Relaxed point defects in Nb6Zr13Hf8N27 (Fm-3m)

Each is one defect in a periodic cell, named by the atoms that it adds and removes. Nearby atoms may have rearranged, and its site needn't be the most stable one. Unless it was free, the lattice is the bulk crystal's, which may come from another functional.

One N vacancy (Hf8N26Nb6Zr13), relaxed in r2SCAN:
53
Lattice="6.7966 0 -6.7966 -6.7966 -6.7966 0 0 6.7966 -6.7966" pbc="T T T"
Nb 0 0 -11.483
Hf 2.206 2.206 -11.388
Hf 4.591 4.591 -11.388
N 4.486 2.311 -11.283
N 2.311 4.486 -11.283
N 0 0 -9.153
N 2.311 2.311 -9.107
N 4.486 4.486 -9.107
Zr 0 -2.223 -9.02
Zr -2.223 0 -9.02
Zr 2.223 0 -9.02
Zr 0 2.223 -9.02
Hf 4.591 2.206 -9.002
Hf 2.206 4.591 -9.002
Nb 0 -4.686 -6.797
N 0 -2.357 -6.797
Zr -2.223 -2.223 -6.797
Zr 2.223 -2.223 -6.797
Nb -4.686 0 -6.797
N -2.357 0 -6.797
Zr 0 0 -6.797
N 2.357 0 -6.797
Nb 4.686 0 -6.797
Zr -2.223 2.223 -6.797
Zr 2.223 2.223 -6.797
N 4.518 2.279 -6.797
N 0 2.357 -6.797
N 2.279 4.518 -6.797
Nb 0 4.686 -6.797
Hf -2.206 -4.591 -4.591
Hf -4.591 -2.206 -4.591
Zr 0 -2.223 -4.573
Zr -2.223 0 -4.573
Zr 2.223 0 -4.573
Zr 0 2.223 -4.573
N -4.486 -4.486 -4.486
N 0 -4.518 -4.518
N -2.311 -2.311 -4.486
N -4.518 0 -4.518
N 4.518 0 -4.518
N 0 4.518 -4.518
N 0 0 -4.44
N -2.311 -4.486 -2.311
N -4.486 -2.311 -2.311
N 0 -2.279 -2.279
N -2.279 0 -2.279
N 2.279 0 -2.279
N 0 2.279 -2.279
Hf -4.591 -4.591 -2.206
Hf -2.206 -2.206 -2.206
Nb 0 0 -2.111
N -4.518 -4.518 0
N -2.279 -2.279 0
